Relaxed structures: Al0.125Ga0.875As0.375Sb0.625/Si0.0625Ge0.875Sn0.0625 on ZnS0.4Te0.6(110)

Each layer is strained to the substrate's lattice, and an alloy is one quasirandom cell.

Bulk Si0.0625Ge0.875Sn0.0625, strained in its (110) plane (28 Ge, 2 Si and 2 Sn atoms), relaxed in r2SCAN+rVV10:
32
Lattice="8.2038 0 0 0 11.602 0 0 0 7.9911" pbc="T T T"
Ge 2.039 10.214 0.901
Ge 4.117 11.546 0.906
Ge 8.196 0.022 0.988
Ge 2.025 4.353 1.01
Ge 6.174 4.353 0.967
Ge 4.114 5.763 0.988
Ge 8.189 5.788 0.969
Ge 6.17 10.138 0.987
Ge 0.026 1.47 3.026
Sn 4.074 1.49 2.995
Si 1.953 2.966 3.001
Ge 6.243 2.961 3.001
Ge 4.19 7.188 3.002
Ge 8.12 7.183 2.996
Sn 2.05 8.693 3.002
Ge 6.16 8.686 3.002
Si 8.197 0.026 5.009
Ge 2.029 4.359 4.984
Ge 6.17 4.358 5.027
Ge 4.114 5.761 5.005
Ge 8.189 5.788 5.024
Ge 6.197 10.164 5.006
Ge 2.009 10.241 5.091
Ge 4.115 11.547 5.085
Ge 4.119 1.468 6.99
Ge 8.187 1.455 6.966
Ge 2.045 2.881 6.988
Ge 6.158 2.879 6.988
Ge 0.003 7.261 6.991
Ge 4.097 7.26 6.987
Ge 2.029 8.691 6.986
Ge 6.173 8.678 6.987

A superlattice of the two layers (4 Al, 12 As, 28 Ga, 56 Ge, 20 Sb, 4 Si and 4 Sn atoms), relaxed in r2SCAN:
128
Lattice="8.2038 0 0 0 11.602 0 0 0 33.0588" pbc="T T T"
Ga 8.109 0.025 1.033
Ga 4.205 11.568 0.993
Sb 2.033 4.326 1.103
Sb 6.168 4.357 1.07
Ga 4.099 5.937 1.075
Ga 0.002 5.958 1.1
Sb 2.044 10.102 1.103
As 6.167 10.091 1.102
Sb 4.133 1.324 3.214
As 8.154 1.312 3.15
Ga 1.937 2.741 3.194
Ga 6.251 2.818 3.168
As 4.133 7.237 3.167
As 8.178 7.234 3.22
Ga 2.05 8.53 3.187
Ga 6.162 8.669 3.184
Ga 4.111 5.853 5.191
Al 8.088 11.541 5.19
Sb 2.011 4.334 5.282
Sb 6.188 4.343 5.275
Ga 8.189 5.959 5.345
Sb 2.021 10.044 5.292
As 6.205 10 5.299
Al 4.236 11.412 5.337
Sb 8.166 1.336 7.45
Sb 4.14 1.341 7.461
Ga 2.047 2.875 7.457
Ga 6.155 2.941 7.457
Sb 4.117 7.214 7.455
As 8.168 7.236 7.476
Ga 1.938 8.621 7.457
Ga 6.245 8.736 7.465
Sb 2.015 4.323 9.632
Sb 6.185 4.339 9.634
Ga 8.193 5.943 9.597
As 6.193 10.031 9.607
Sb 2.028 10.054 9.613
Ga 4.216 11.449 9.589
Ga 4.109 5.845 9.71
Ga 8.105 11.546 9.688
Sb 4.132 1.333 11.719
As 8.158 1.319 11.725
Ga 1.932 2.753 11.732
Ga 6.258 2.821 11.738
As 8.181 7.238 11.71
As 4.133 7.251 11.712
Ga 2.047 8.531 11.711
Ga 6.169 8.663 11.698
Ga 4.104 5.851 13.724
Al 8.098 11.525 13.746
Sb 2.018 4.321 13.835
Ga 8.2 5.942 13.831
Sb 2.024 10.015 13.836
As 6.202 9.989 13.813
Al 4.229 11.409 13.842
Sb 6.183 4.338 13.853
Sb 4.125 1.411 15.929
Sb 8.18 1.417 15.961
Sb 4.106 7.236 15.985
As 8.189 7.232 15.968
Ga 6.261 8.757 15.999
Ga 2.05 2.988 16.103
Ga 6.151 3.011 16.101
Ga 1.933 8.692 16.079
Ge 8.178 5.833 18.045
Ge 6.195 10.141 18.036
Ge 2.011 10.214 17.956
Ge 4.112 11.487 18.047
Ge 2.016 4.4 18.1
Ge 6.183 4.391 18.072
Ge 8.197 0.005 18.189
Ge 4.123 5.739 18.179
Ge 0.031 1.533 20.15
Sn 4.069 1.548 20.058
Si 1.946 3.029 20.093
Ge 6.251 3.008 20.099
Ge 4.19 7.253 20.114
Ge 8.122 7.251 20.067
Sn 2.051 8.748 20.089
Ge 6.163 8.736 20.08
Si 8.2 0.074 22.114
Ge 2.034 4.404 22.081
Ge 6.167 4.401 22.121
Ge 4.115 5.809 22.106
Ge 8.189 5.827 22.091
Ge 6.197 10.22 22.089
Ge 4.114 0.005 22.161
Ge 2.011 10.292 22.18
Ge 4.12 1.514 24.082
Ge 8.187 1.501 24.069
Ge 2.045 2.928 24.084
Ge 6.159 2.926 24.082
Ge 0.002 7.309 24.068
Ge 4.098 7.31 24.085
Ge 2.03 8.739 24.074
Ge 6.173 8.731 24.077
Ge 6.174 4.403 26.044
Ge 2.038 10.255 25.989
Ge 4.115 11.59 25.993
Ge 8.197 0.066 26.079
Ge 2.024 4.406 26.088
Ge 4.115 5.814 26.077
Ge 8.188 5.84 26.05
Ge 6.171 10.181 26.083
Ge 0.029 1.521 28.109
Sn 4.069 1.542 28.082
Si 1.951 3.022 28.076
Ge 6.244 3.004 28.067
Ge 4.189 7.229 28.099
Ge 8.122 7.223 28.097
Sn 2.05 8.736 28.095
Ge 6.161 8.725 28.108
Si 8.194 0.079 30.089
Ge 2.029 4.41 30.06
Ge 6.168 4.406 30.081
Ge 4.123 5.81 30.111
Ge 8.179 5.834 30.141
Ge 6.197 10.234 30.101
Ge 4.115 0.001 30.177
Ge 2.007 10.31 30.168
Ge 2.044 2.83 31.979
Ge 6.156 2.857 31.969
Ge 2.03 8.675 31.979
Ge 8.174 1.438 32.077
Ge 4.128 1.457 32.128
Ge 4.105 7.308 32.094
Ge 8.197 7.304 32.124
Ge 6.172 8.726 32.067
